Relaxed surfaces of ScS (P63/mmc)

Miller indices refer to the conventional cell with roughly a = 3.6 Å, c = 12.5 Å. A slab's termination, or an adsorbate's site, needn't be the most stable one. Unless it was free, the lattice is the bulk crystal's, which may come from another functional.

A (10-10) slab (12 S and 12 Sc atoms), relaxed in RPBE:
24
Lattice="3.6814 0 0 0 12.5124 0 0 0 25.5273" pbc="T T F"
S 1.841 3.128 7.64
Sc 0 1.605 8.742
Sc 0 4.651 8.742
S 1.841 6.347 9.436
S 1.841 12.422 9.436
Sc 0 7.615 10.732
Sc 0 11.153 10.732
S 0 3.128 10.785
S 1.841 9.384 11.58
Sc 1.841 1.44 11.756
Sc 1.841 4.817 11.756
S 0 0 12.764
S 0 6.256 12.764
Sc 1.841 7.696 13.771
Sc 1.841 11.073 13.771
S 1.841 3.128 13.948
S 0 9.384 14.742
Sc 0 1.359 14.795
Sc 0 4.897 14.795
S 1.841 0.09 16.092
S 1.841 6.166 16.092
Sc 0 7.862 16.785
Sc 0 10.907 16.785
S 1.841 9.384 17.887

A (10-10) slab with N added as an adsorbate (1 N, 24 S and 24 Sc atoms), relaxed in RPBE with the first 32 atoms held:
49
Lattice="7.3628 0 0 0 12.5124 0 0 0 25.5273" pbc="T T F"
S 1.841 3.128 6.39
S 5.522 3.128 6.39
Sc 0 1.605 7.492
Sc 3.681 1.605 7.492
Sc 0 4.651 7.492
Sc 3.681 4.651 7.492
S 1.841 6.347 8.186
S 5.522 6.347 8.186
S 1.841 12.422 8.186
S 5.522 12.422 8.186
S 0 3.128 9.535
S 3.681 3.128 9.535
Sc 0 7.615 9.482
Sc 3.681 7.615 9.482
Sc 0 11.153 9.482
Sc 3.681 11.153 9.482
S 1.841 9.384 10.33
S 5.522 9.384 10.33
Sc 1.841 1.44 10.506
Sc 5.522 1.44 10.506
Sc 1.841 4.817 10.506
Sc 5.522 4.817 10.506
S 0 0 11.514
S 3.681 0 11.514
S 0 6.256 11.514
S 3.681 6.256 11.514
Sc 1.841 7.696 12.521
Sc 5.522 7.696 12.521
Sc 1.841 11.073 12.521
Sc 5.522 11.073 12.521
S 1.841 3.128 12.698
S 5.522 3.128 12.698
Sc 3.681 1.365 13.537
Sc 3.681 4.891 13.537
S 0 9.384 13.511
S 3.681 9.384 13.513
Sc 0 1.659 14.124
Sc 0 4.598 14.124
S 1.879 0.003 14.831
S 5.484 0.003 14.831
S 1.879 6.253 14.831
S 5.484 6.253 14.831
N 0 3.128 15.286
Sc 0 7.889 15.592
Sc 3.681 7.9 15.594
Sc 0 10.88 15.592
Sc 3.681 10.868 15.594
S 1.834 9.384 16.707
S 5.529 9.384 16.707

A (10-10) slab (24 S and 24 Sc atoms), relaxed in RPBE with the first 32 atoms held:
48
Lattice="7.3628 0 0 0 12.5124 0 0 0 25.5273" pbc="T T F"
S 1.841 3.128 6.39
S 5.522 3.128 6.39
Sc 0 1.605 7.492
Sc 3.681 1.605 7.492
Sc 0 4.651 7.492
Sc 3.681 4.651 7.492
S 1.841 6.347 8.186
S 5.522 6.347 8.186
S 1.841 12.422 8.186
S 5.522 12.422 8.186
S 0 3.128 9.535
S 3.681 3.128 9.535
Sc 0 7.615 9.482
Sc 3.681 7.615 9.482
Sc 0 11.153 9.482
Sc 3.681 11.153 9.482
S 1.841 9.384 10.33
S 5.522 9.384 10.33
Sc 1.841 1.44 10.506
Sc 5.522 1.44 10.506
Sc 1.841 4.817 10.506
Sc 5.522 4.817 10.506
S 0 0 11.514
S 3.681 0 11.514
S 0 6.256 11.514
S 3.681 6.256 11.514
Sc 1.841 7.696 12.521
Sc 5.522 7.696 12.521
Sc 1.841 11.073 12.521
Sc 5.522 11.073 12.521
S 1.841 3.128 12.698
S 5.522 3.128 12.698
Sc 0 1.353 13.55
Sc 3.681 1.355 13.549
Sc 0 4.903 13.55
Sc 3.681 4.901 13.549
S 0 9.384 13.487
S 3.681 9.384 13.486
S 1.841 0.09 14.843
S 5.522 0.09 14.843
S 1.841 6.166 14.843
S 5.522 6.166 14.843
Sc 0 7.862 15.532
Sc 3.681 7.861 15.532
Sc 0 10.907 15.532
Sc 3.681 10.907 15.532
S 1.841 9.384 16.634
S 5.522 9.384 16.634
